Relaxed surfaces of TiWNi6 (P4/mmm)

Miller indices refer to the conventional cell with roughly a = 3.6 Å, c = 7.3 Å. A slab's termination, or an adsorbate's site, needn't be the most stable one. Unless it was free, the lattice is the bulk crystal's, which may come from another functional.

A (112) slab (30 Ni, 5 Ti and 5 W atoms), relaxed in r2SCAN:
40
Lattice="5.025 0 0 0 8.8662 0 0 0 23.0477" pbc="T T F"
Ni 2.512 1.6 7.353
Ni 1.302 3.792 7.438
Ni 3.723 3.792 7.438
Ti 0 5.981 7.411
Ni 2.512 6.016 7.399
Ni 1.296 8.293 7.425
Ni 3.729 8.293 7.425
W 0 1.633 7.498
Ni 0 0.155 9.434
W 2.512 0.177 9.402
Ni 0 4.6 9.435
Ti 2.512 4.615 9.438
Ni 1.257 2.346 9.469
Ni 3.768 2.346 9.469
Ni 1.252 6.829 9.476
Ni 3.773 6.829 9.476
Ni 1.261 0.929 11.51
Ni 3.764 0.929 11.51
Ti 0 3.17 11.524
Ni 2.512 3.17 11.524
Ni 1.261 5.412 11.538
Ni 3.764 5.412 11.538
W 0 7.604 11.524
Ni 2.512 7.604 11.524
Ni 0 1.741 13.612
Ti 2.512 1.726 13.61
Ni 1.257 3.995 13.579
Ni 3.768 3.995 13.579
Ni 0 6.186 13.614
W 2.512 6.164 13.646
Ni 1.252 8.378 13.572
Ni 3.773 8.378 13.572
Ni 2.512 0.325 15.649
Ti 0 0.359 15.637
Ni 1.302 2.549 15.609
Ni 3.723 2.549 15.609
W 0 4.708 15.55
Ni 1.296 6.914 15.622
Ni 3.729 6.914 15.622
Ni 2.512 4.74 15.694

A (001) slab (12 Ni, 2 Ti and 2 W atoms), relaxed in r2SCAN with the first 8 atoms held:
16
Lattice="3.5532 0 0 0 3.5532 0 0 0 27.4989" pbc="T T F"
Ni 1.777 0 10.973
Ni 0 1.777 10.973
Ti 0 0 12.824
Ni 1.777 1.777 12.824
Ni 1.777 0 14.675
Ni 0 1.777 14.675
Ni 0 0 16.477
W 1.777 1.777 16.477
Ni 1.777 0 7.463
Ni 0 1.777 7.463
Ni 0 0 9.121
W 1.777 1.777 9.184
Ni 1.777 0 18.285
Ni 0 1.777 18.285
Ni 1.777 1.777 20.011
Ti 0 0 20.186

A (100) slab (18 Ni, 3 Ti and 3 W atoms), relaxed in r2SCAN with the first 8 atoms held:
24
Lattice="3.5532 0 0 0 7.3048 0 0 0 23.6229" pbc="T T F"
Ni 1.777 0 10.923
Ni 0 1.851 10.923
W 1.777 3.652 10.923
Ni 0 5.454 10.923
Ti 0 0 12.7
Ni 1.777 1.851 12.7
Ni 0 3.652 12.7
Ni 1.777 5.454 12.7
Ni 1.777 0 7.388
Ni 0 1.938 7.402
W 1.777 3.652 7.418
Ni 0 5.367 7.402
Ti 0 0 9.075
Ni 1.777 1.883 9.138
Ni 0 3.652 9.141
Ni 1.777 5.422 9.138
Ni 1.777 0 14.491
Ni 0 1.819 14.462
Ni 0 5.485 14.462
W 1.777 3.652 14.552
Ni 1.777 1.782 16.144
Ni 1.777 5.523 16.144
Ti 0 0 16.203
Ni 0 3.652 16.226

A (312) slab (60 Ni, 10 Ti and 10 W atoms), relaxed in r2SCAN:
80
Lattice="8.8662 0 0 3.1704 9.6855 0 0 0 24.4199" pbc="T T F"
Ni 4.415 1.298 7.427
Ni 8.816 1.351 7.474
Ni 9.723 3.735 7.538
Ti 6.003 6.086 7.526
Ni 11.168 8.528 7.501
Ni 5.312 3.633 7.561
W 10.44 6.108 7.571
Ni 6.887 8.548 7.553
Ni 7.485 4.349 8.345
Ni 3.062 4.363 8.318
Ni 3.793 6.786 8.425
Ni 8.292 6.78 8.386
Ti 4.574 9.302 8.422
W 9.016 9.286 8.422
Ni 6.649 1.911 8.478
Ni 2.222 1.977 8.465
W 4.413 2.574 9.49
Ni 5.203 5.037 9.549
Ni 5.99 7.448 9.502
Ni 10.443 7.448 9.546
Ni 3.631 0.193 9.557
Ni 8.057 0.163 9.575
Ti 8.869 2.584 9.553
Ni 9.663 5.047 9.576
Ni 1.439 0.831 10.597
Ni 5.867 0.832 10.591
Ni 2.238 3.282 10.619
Ni 6.617 3.255 10.613
W 3.015 5.655 10.551
Ti 7.439 5.666 10.552
Ni 3.791 8.087 10.601
Ni 8.263 8.121 10.558
Ni 3.655 1.5 11.685
Ni 8.049 1.476 11.702
Ni 4.42 3.917 11.693
Ni 8.852 3.917 11.7
Ni 5.201 6.309 11.679
Ni 9.685 6.335 11.681
Ti 6.026 8.745 11.684
W 10.457 8.744 11.693
Ti 1.416 2.149 12.736
W 5.852 2.15 12.727
Ni 2.241 4.585 12.741
Ni 6.623 4.559 12.739
Ni 3.023 6.977 12.727
Ni 7.457 6.977 12.72
Ni 3.787 9.394 12.735
Ni 8.259 9.418 12.718
Ni 2.833 0.377 13.822
Ni 7.271 0.377 13.829
Ni 3.651 2.807 13.819
Ni 5.205 7.612 13.801
Ni 9.691 7.639 13.807
Ni 8.045 2.773 13.862
W 4.427 5.239 13.869
Ti 8.869 5.228 13.868
Ni 5.081 1.046 14.845
Ni 6.645 5.847 14.844
Ni 0.641 1.016 14.863
Ni 1.452 3.446 14.918
Ni 5.866 3.446 14.873
Ni 2.239 5.858 14.871
W 3.029 8.32 14.929
Ti 7.44 8.31 14.866
Ni 9.66 8.983 15.942
Ti 2.868 1.592 15.997
W 7.292 1.609 15.998
Ni 3.649 4.108 15.995
Ni 8.017 4.114 16.034
Ni 5.22 8.917 15.954
Ni 4.381 6.531 16.102
Ni 8.824 6.546 16.075
W 5.869 4.786 16.849
Ni 9.422 2.346 16.866
Ni 5.14 2.366 16.919
Ti 10.305 4.808 16.894
Ni 6.586 7.159 16.882
Ni 10.996 7.261 16.859
Ni 7.493 9.544 16.946
Ni 11.894 9.596 16.993

A (114) slab (42 Ni, 7 Ti and 7 W atoms), relaxed in r2SCAN:
56
Lattice="5.025 0 0 0 12.4242 0 0 0 25.0409" pbc="T T F"
Ni 1.25 0.195 7.466
Ni 3.775 0.195 7.466
Ni 0 2.205 8.055
Ti 0 8.342 8.22
Ni 2.512 8.539 8.246
W 2.512 2.186 8.267
Ni 1.201 4.233 8.862
Ni 3.824 4.233 8.862
Ni 1.259 10.498 8.886
Ni 3.766 10.498 8.886
Ti 2.512 6.34 9.431
W 0 0.165 9.509
Ni 0 6.327 9.503
Ni 2.512 0.098 9.569
Ni 1.252 2.18 10.327
Ni 3.773 2.18 10.327
Ni 1.25 8.411 10.33
Ni 3.775 8.411 10.33
Ni 2.512 4.317 10.999
Ti 0 4.3 11.056
Ni 0 10.504 11.051
W 2.512 10.518 11.074
Ni 1.253 0.154 11.777
Ni 3.772 0.154 11.777
Ni 1.266 6.398 11.776
Ni 3.759 6.398 11.776
Ni 0 2.262 12.52
Ti 2.512 2.262 12.52
W 0 8.475 12.52
Ni 2.512 8.475 12.52
Ni 1.253 4.371 13.264
Ni 3.772 4.371 13.264
Ni 1.266 10.551 13.265
Ni 3.759 10.551 13.265
Ti 0 0.225 13.985
Ni 2.512 0.208 14.042
Ni 0 6.445 13.99
W 2.512 6.432 13.967
Ni 1.252 2.344 14.714
Ni 3.773 2.344 14.714
Ni 1.25 8.538 14.711
Ni 3.775 8.538 14.711
W 0 4.36 15.532
Ni 2.512 4.427 15.472
Ni 0 10.622 15.537
Ti 2.512 10.61 15.61
Ni 1.201 0.292 16.179
Ni 3.824 0.292 16.179
Ni 1.259 6.451 16.155
Ni 3.766 6.451 16.155
W 2.512 2.339 16.774
Ni 2.512 8.41 16.795
Ti 0 8.607 16.821
Ni 0 2.32 16.986
Ni 1.25 4.33 17.575
Ni 3.775 4.33 17.575

A (223) slab (60 Ni, 10 Ti and 10 W atoms), relaxed in r2SCAN with the first 32 atoms held:
80
Lattice="5.025 0 0 2.5125 16.4393 0 0 0 25.6362" pbc="T T F"
Ni 2.512 6.492 10.719
Ti 5.025 6.492 10.719
Ni 1.256 4.271 10.987
Ni 3.769 4.271 10.987
Ni 2.512 2.094 11.277
W 5.025 2.094 11.277
Ni 3.769 16.356 11.568
Ni 6.281 16.356 11.568
Ti 2.512 14.135 11.836
Ni 5.025 14.135 11.836
Ni 3.769 11.915 12.104
Ni 6.281 11.915 12.104
W 2.512 9.738 12.394
Ni 5.025 9.738 12.394
Ni 1.256 7.56 12.684
Ni 3.769 7.56 12.684
Ti 2.512 5.34 12.952
Ni 5.025 5.34 12.952
Ni 1.256 3.119 13.22
Ni 3.769 3.119 13.22
W 2.512 0.942 13.51
Ni 5.025 0.942 13.51
Ni 3.769 15.204 13.801
Ni 6.281 15.204 13.801
Ni 2.512 12.983 14.068
Ti 5.025 12.983 14.068
Ni 3.769 10.763 14.336
Ni 6.281 10.763 14.336
Ni 2.512 8.586 14.627
W 5.025 8.586 14.627
Ni 1.256 6.408 14.917
Ni 3.769 6.408 14.917
Ni 5.025 16.332 7.506
Ti 2.512 16.376 7.513
Ni 3.805 14.216 7.72
Ni 6.245 14.216 7.72
Ni 5.025 12.033 7.893
W 2.512 12.087 8.037
Ni 3.808 9.894 8.241
Ni 6.242 9.894 8.241
Ti 2.512 7.61 8.522
Ni 5.025 7.638 8.508
Ni 1.214 5.446 8.82
Ni 3.811 5.446 8.82
Ni 5.025 3.284 9.033
W 2.512 3.302 9.113
Ni 1.253 1.122 9.29
Ni 3.772 1.122 9.29
Ni 2.512 15.291 9.595
Ti 5.025 15.307 9.616
Ni 3.769 13.049 9.905
Ni 6.281 13.049 9.905
Ni 2.512 10.871 10.143
W 5.025 10.892 10.105
Ni 3.765 8.704 10.463
Ni 6.285 8.704 10.463
Ni 2.512 4.195 15.208
Ti 5.025 4.175 15.211
Ni 1.258 1.983 15.439
Ni 3.767 1.983 15.439
Ni 5.025 16.263 15.733
W 2.512 16.226 15.799
Ni 3.771 14.067 15.984
Ni 6.279 14.067 15.984
Ti 2.512 11.81 16.269
Ni 5.025 11.736 16.409
Ni 3.805 9.543 16.545
Ni 6.245 9.543 16.545
W 2.512 7.375 16.771
Ni 5.025 7.412 16.874
Ni 1.21 5.239 17.099
Ni 3.815 5.239 17.099
Ti 2.512 3.089 17.388
Ni 5.025 3.064 17.416
Ni 1.213 0.819 17.651
Ni 3.812 0.819 17.651
W 5.025 15.111 17.841
Ni 2.512 15.11 18.024
Ni 3.782 13.012 18.115
Ni 6.268 13.012 18.115

A (223) slab (60 Ni, 10 Ti and 10 W atoms), relaxed in r2SCAN with the first 32 atoms held:
80
Lattice="5.025 0 0 2.5125 16.4393 0 0 0 25.6138" pbc="T T F"
W 2.512 9.738 10.719
Ni 5.025 9.738 10.719
Ni 1.256 7.56 11.01
Ni 3.769 7.56 11.01
Ti 2.512 5.34 11.277
Ni 5.025 5.34 11.277
Ni 1.256 3.119 11.545
Ni 3.769 3.119 11.545
W 2.512 0.942 11.836
Ni 5.025 0.942 11.836
Ni 3.769 15.204 12.126
Ni 6.281 15.204 12.126
Ni 2.512 12.983 12.394
Ti 5.025 12.983 12.394
Ni 3.769 10.763 12.662
Ni 6.281 10.763 12.662
Ni 2.512 8.586 12.952
W 5.025 8.586 12.952
Ni 1.256 6.408 13.242
Ni 3.769 6.408 13.242
Ni 2.512 4.188 13.51
Ti 5.025 4.188 13.51
Ni 1.256 1.967 13.778
Ni 3.769 1.967 13.778
W 2.512 16.229 14.068
Ni 5.025 16.229 14.068
Ni 3.769 14.052 14.359
Ni 6.281 14.052 14.359
Ti 2.512 11.831 14.627
Ni 5.025 11.831 14.627
Ni 3.769 9.611 14.895
Ni 6.281 9.611 14.895
Ni 5.025 3.193 7.388
W 2.512 3.163 7.554
Ni 1.219 1.07 7.713
Ni 3.806 1.07 7.713
Ni 2.512 15.253 7.938
Ti 5.025 15.228 7.972
Ni 3.722 13.071 8.263
Ni 6.328 13.071 8.263
Ni 2.512 10.897 8.48
W 5.025 10.946 8.593
Ni 3.729 8.763 8.816
Ni 6.321 8.763 8.816
Ni 2.512 6.54 9.072
Ti 5.025 6.496 9.067
Ni 1.261 4.319 9.271
Ni 3.764 4.319 9.271
Ni 2.512 2.071 9.613
W 5.025 2.136 9.563
Ni 3.767 16.341 9.91
Ni 6.283 16.341 9.91
Ti 2.512 14.142 10.142
Ni 5.025 14.127 10.146
Ni 3.769 11.901 10.463
Ni 6.281 11.901 10.463
W 2.512 7.426 15.243
Ni 5.025 7.449 15.202
Ni 1.256 5.274 15.445
Ni 3.769 5.274 15.445
Ni 5.025 3.058 15.744
Ti 2.512 3.029 15.755
Ni 1.248 0.831 15.967
Ni 3.777 0.831 15.967
W 5.025 15.038 16.288
Ni 2.512 15.013 16.371
Ni 3.734 12.864 16.537
Ni 6.316 12.864 16.537
Ni 2.512 10.67 16.836
Ti 5.025 10.708 16.827
Ni 1.296 8.422 17.11
Ni 3.729 8.422 17.11
W 5.025 6.233 17.311
Ni 2.512 6.285 17.457
Ni 1.304 4.101 17.638
Ni 3.721 4.101 17.638
Ni 2.512 1.901 17.95
Ti 5.025 1.964 17.901
Ni 3.785 16.182 18.081
Ni 6.265 16.182 18.081

A (211) slab (84 Ni, 14 Ti and 14 W atoms), relaxed in r2SCAN:
112
Lattice="8.8662 0 0 0.3225 13.398 0 0 0 25.609" pbc="T T F"
Ni 6.188 11.476 7.473
Ni 5.983 4.945 7.557
Ni 6.73 0.363 7.914
Ni 2.269 0.529 7.928
Ni 2.447 7.06 7.937
Ni 6.892 7.193 7.926
Ti 7.393 2.913 8.236
W 3.017 2.838 8.321
Ti 3.197 9.538 8.271
W 7.543 9.568 8.292
Ni 3.774 5.171 8.578
Ni 8.255 5.271 8.579
Ni 8.4 11.909 8.554
Ni 4.003 11.961 8.6
Ni 4.481 0.946 8.795
Ni 8.883 0.933 8.834
Ni 0.194 7.631 8.816
Ni 4.628 7.613 8.808
Ni 0.834 3.322 9.256
Ni 5.22 3.295 9.313
Ni 0.946 9.989 9.279
Ni 5.386 10 9.304
W 1.555 5.705 9.661
Ti 1.718 12.417 9.706
W 6.183 12.414 9.674
Ti 6.026 5.716 9.75
Ni 2.225 1.425 10.128
Ni 6.641 1.423 10.106
Ni 2.365 8.112 10.095
Ni 6.814 8.134 10.136
Ni 3.158 10.515 10.438
Ni 3.01 3.812 10.484
Ni 7.469 3.8 10.468
Ni 7.622 10.512 10.485
Ni 3.77 6.185 10.893
Ni 8.255 6.217 10.893
Ni 3.975 12.912 10.891
Ni 8.375 12.889 10.889
W 4.448 1.852 11.207
Ti 8.876 1.865 11.211
Ti 4.59 8.563 11.219
W 9.038 8.563 11.196
Ni 0.816 4.29 11.631
Ni 5.397 10.988 11.646
Ni 5.208 4.246 11.671
Ni 0.942 10.956 11.651
Ni 1.583 6.662 12.018
Ni 1.743 13.356 12.035
Ni 6.177 13.366 12.049
Ni 6.005 6.665 12.065
Ni 6.628 2.332 12.419
Ni 2.252 2.358 12.413
Ni 2.357 9.037 12.407
Ni 6.836 9.06 12.419
W 3.009 4.746 12.805
Ti 7.442 4.746 12.805
Ti 3.17 11.445 12.805
W 7.604 11.445 12.805
Ni 8.048 0.431 13.19
Ni 3.661 0.455 13.202
Ni 3.766 7.134 13.196
Ni 8.256 7.159 13.19
Ni 8.879 2.827 13.544
Ni 4.435 2.829 13.591
Ni 4.598 9.534 13.574
Ni 9.03 9.523 13.56
Ni 0.81 5.245 13.938
Ni 5.202 5.201 13.978
Ni 0.943 11.902 13.963
Ni 5.399 11.934 13.958
Ti 1.428 0.928 14.39
W 5.847 0.929 14.413
W 1.57 7.639 14.402
Ti 6.009 7.627 14.398
Ni 2.248 3.307 14.716
Ni 6.629 3.274 14.716
Ni 2.365 9.977 14.718
Ni 6.832 10 14.72
Ni 3.008 5.679 15.125
Ni 7.415 5.692 15.141
Ni 7.585 12.377 15.124
Ni 3.183 12.375 15.171
Ni 3.654 1.38 15.514
Ni 8.071 1.358 15.473
Ni 3.793 8.066 15.481
Ni 8.243 8.069 15.503
W 4.463 3.787 15.948
Ti 8.858 3.775 15.859
Ti 4.623 10.473 15.903
W 9.024 10.476 15.935
Ni 0.799 6.197 16.296
Ni 0.955 12.89 16.305
Ni 5.395 12.9 16.33
Ni 5.184 6.17 16.353
Ni 1.39 1.879 16.801
Ni 5.824 1.86 16.793
Ni 1.537 8.546 16.814
Ni 6.002 8.559 16.775
Ni 6.63 4.221 17.03
Ni 2.245 4.321 17.031
Ni 2.338 10.929 17.009
Ni 6.807 10.98 17.056
W 3.002 6.654 17.288
W 7.664 13.322 17.317
Ti 3.144 13.352 17.339
Ti 7.492 6.578 17.373
Ni 7.992 2.298 17.683
Ni 3.572 2.432 17.672
Ni 3.749 8.962 17.681
Ni 8.155 9.129 17.695
Ni 8.901 4.547 18.052
Ni 9.019 11.414 18.136

A (212) slab (48 Ni, 8 Ti and 8 W atoms), relaxed in r2SCAN with the first 24 atoms held:
64
Lattice="7.9451 0 0 1.589 7.9662 0 0 0 25.6878" pbc="T T F"
Ni 1.589 1.156 11.032
Ti 7.945 3.17 11.023
Ni 6.356 5.184 11.013
Ni 4.767 7.153 11.023
Ni 8.74 5.501 11.741
Ni 3.973 1.473 11.761
Ni 2.384 3.487 11.751
W 7.151 7.47 11.751
Ni 6.356 1.79 12.489
Ti 4.767 3.804 12.48
Ni 3.178 5.818 12.47
Ni 1.589 7.787 12.48
W 2.384 0.137 13.208
Ni 0.795 2.107 13.218
Ni 7.151 4.121 13.208
Ni 5.562 6.135 13.198
Ni 4.767 0.454 13.937
Ni 3.178 2.424 13.946
Ti 1.589 4.438 13.937
Ni 7.945 6.452 13.927
W 7.151 0.771 14.665
Ni 5.562 2.741 14.675
Ni 3.973 4.755 14.665
Ni 2.384 6.768 14.656
Ni 3.988 1.618 7.478
Ni 2.431 3.638 7.519
Ni 7.158 7.484 7.514
W 8.758 5.538 7.573
Ni 3.188 5.858 8.08
Ti 6.314 1.924 8.158
Ni 4.751 3.932 8.151
Ni 1.626 7.813 8.167
Ni 0.795 2.21 8.745
Ni 2.378 0.157 8.829
Ni 7.151 4.244 8.797
W 5.535 6.195 8.813
Ni 4.756 0.524 9.6
Ti 3.183 2.524 9.567
Ni 1.567 4.539 9.614
Ni 7.937 6.521 9.585
Ni 7.149 0.855 10.305
Ni 5.571 2.855 10.286
Ni 3.976 4.869 10.32
W 2.407 6.826 10.251
Ni 1.595 1.079 15.377
Ni 7.942 3.043 15.384
Ti 6.343 5.079 15.415
Ni 4.764 7.084 15.358
Ni 2.398 3.381 16.085
Ni 8.756 5.402 16.132
Ni 7.178 7.403 16.084
W 3.969 1.438 16.17
Ni 6.362 1.707 16.936
Ni 4.789 3.723 16.865
Ti 3.21 5.679 16.869
Ni 1.584 7.707 16.859
Ni 2.374 0.057 17.538
W 0.839 2.036 17.461
Ni 7.101 4.036 17.503
Ni 5.583 6.038 17.557
Ni 1.514 4.278 18.143
Ni 4.65 0.342 18.156
Ti 7.919 6.344 18.154
Ni 3.128 2.344 18.259

A (111) slab (60 Ni, 10 Ti and 10 W atoms), relaxed in r2SCAN:
80
Lattice="5.025 0 0 0 15.4496 0 0 0 26.6193" pbc="T T F"
Ni 2.512 15.335 7.522
Ti 0 15.377 7.512
Ni 1.27 5.477 8.1
Ni 3.755 5.477 8.1
Ni 1.292 13.302 8.056
Ni 3.732 13.302 8.056
Ni 0 3.437 8.485
Ni 2.512 11.203 8.541
W 2.512 3.441 8.661
W 0 11.254 8.671
Ni 1.252 1.335 9.104
Ni 3.773 1.335 9.104
Ni 1.291 9.129 9.146
Ni 3.734 9.129 9.146
Ni 2.512 6.988 9.595
Ti 0 6.931 9.762
Ni 0 14.618 9.755
Ti 2.512 14.634 9.791
Ni 1.258 4.735 10.36
Ni 3.767 4.735 10.36
Ni 1.255 12.466 10.401
Ni 3.77 12.466 10.401
W 0 2.627 10.853
Ni 2.512 2.611 10.941
Ni 0 10.34 10.926
W 2.512 10.359 10.88
Ni 1.261 8.251 11.528
Ni 3.764 8.251 11.528
Ni 1.247 0.522 11.553
Ni 3.778 0.522 11.553
Ni 0 6.107 12.105
Ti 2.512 6.117 12.056
Ti 0 13.815 12.171
Ni 2.512 13.822 12.174
Ni 1.249 3.925 12.686
Ni 3.776 3.925 12.686
Ni 1.264 11.647 12.732
Ni 3.761 11.647 12.732
Ni 0 1.819 13.31
W 2.512 1.819 13.31
W 0 9.544 13.31
Ni 2.512 9.544 13.31
Ni 1.264 7.442 13.888
Ni 3.761 7.442 13.888
Ni 1.249 15.163 13.933
Ni 3.776 15.163 13.933
Ti 0 5.274 14.448
Ni 2.512 5.266 14.445
Ni 0 12.981 14.515
Ti 2.512 12.972 14.563
Ni 1.247 3.117 15.067
Ni 3.778 3.117 15.067
Ni 1.261 10.837 15.091
Ni 3.764 10.837 15.091
Ni 2.512 1.028 15.679
Ni 0 8.748 15.694
W 2.512 8.729 15.74
W 0 1.012 15.767
Ni 1.255 6.623 16.219
Ni 3.77 6.623 16.219
Ni 1.258 14.353 16.26
Ni 3.767 14.353 16.26
Ti 2.512 4.454 16.828
Ni 0 4.47 16.864
Ti 0 12.158 16.858
Ni 2.512 12.1 17.025
Ni 1.252 2.304 17.516
Ni 3.773 2.304 17.516
Ni 1.291 9.96 17.473
Ni 3.734 9.96 17.473
W 0 7.835 17.948
W 2.512 0.198 17.959
Ni 0 0.202 18.134
Ni 2.512 7.886 18.079
Ni 1.27 13.611 18.519
Ni 3.755 13.611 18.519
Ni 1.292 5.787 18.563
Ni 3.732 5.787 18.563
Ti 0 3.712 19.108
Ni 2.512 3.754 19.098

A (102) slab (30 Ni, 5 Ti and 5 W atoms), relaxed in r2SCAN with the first 16 atoms held:
40
Lattice="3.5532 0 0 0 10.1912 0 0 0 26.2348" pbc="T T F"
Ni 1.777 1.519 11.207
Ni 1.777 4.085 11.224
W 1.777 6.615 11.207
Ni 1.777 9.145 11.19
Ti 0 0.281 12.481
Ni 0 2.846 12.498
Ni 0 5.376 12.481
Ni 0 7.906 12.464
Ni 1.777 6.668 13.737
Ni 1.777 1.607 13.771
W 1.777 4.137 13.754
Ni 1.777 9.233 13.754
Ni 0 0.368 15.045
Ni 0 2.899 15.028
Ni 0 5.429 15.01
Ti 0 7.994 15.028
Ni 0 0.175 7.481
Ti 0 5.259 7.534
Ni 0 7.867 7.508
Ni 0 2.692 7.585
Ni 1.777 4.014 8.576
Ni 1.777 6.547 8.643
W 1.777 9.14 8.592
Ni 1.777 1.456 8.67
Ti 0 2.74 9.93
Ni 0 5.318 9.936
Ni 0 0.206 9.962
Ni 0 7.842 9.967
W 1.777 1.679 16.308
Ni 1.777 4.184 16.261
Ni 1.777 6.76 16.292
Ni 1.777 9.324 16.33
Ni 0 2.932 17.549
Ti 0 5.505 17.614
Ni 0 8.108 17.634
Ni 0 0.424 17.707
Ni 1.777 1.699 18.716
Ni 1.777 4.284 18.729
W 1.777 9.328 18.685
Ni 1.777 6.86 18.763

A (101) slab (24 Ni, 4 Ti and 4 W atoms), relaxed in r2SCAN with the first 10 atoms held:
32
Lattice="3.5532 0 0 0 8.1231 0 0 0 27.5209" pbc="T T F"
W 1.777 0.953 12.163
Ti 0 5.015 12.163
Ni 0 2.573 12.951
Ni 1.777 6.679 12.972
Ni 0 0.176 13.76
Ni 1.777 4.238 13.76
Ni 1.777 1.796 14.549
Ni 0 5.902 14.57
Ti 0 3.46 15.358
W 1.777 7.522 15.358
Ni 1.777 7.453 7.516
Ni 1.777 4.961 8.242
Ni 0 0.93 8.266
W 1.777 2.553 8.96
Ti 0 6.567 8.964
Ni 0 4.111 9.697
Ni 1.777 0.145 9.82
Ni 0 1.756 10.538
Ni 1.777 5.789 10.572
Ni 1.777 3.344 11.318
Ni 0 7.462 11.381
Ni 0 1.019 16.161
Ni 1.777 5.137 16.175
Ni 0 6.755 16.923
Ni 1.777 2.653 16.963
Ni 0 4.303 17.695
Ni 1.777 0.267 17.779
Ti 0 1.885 18.54
W 1.777 5.977 18.615
Ni 1.777 3.584 19.206
Ni 0 7.504 19.271
Ni 0 5.124 20.031
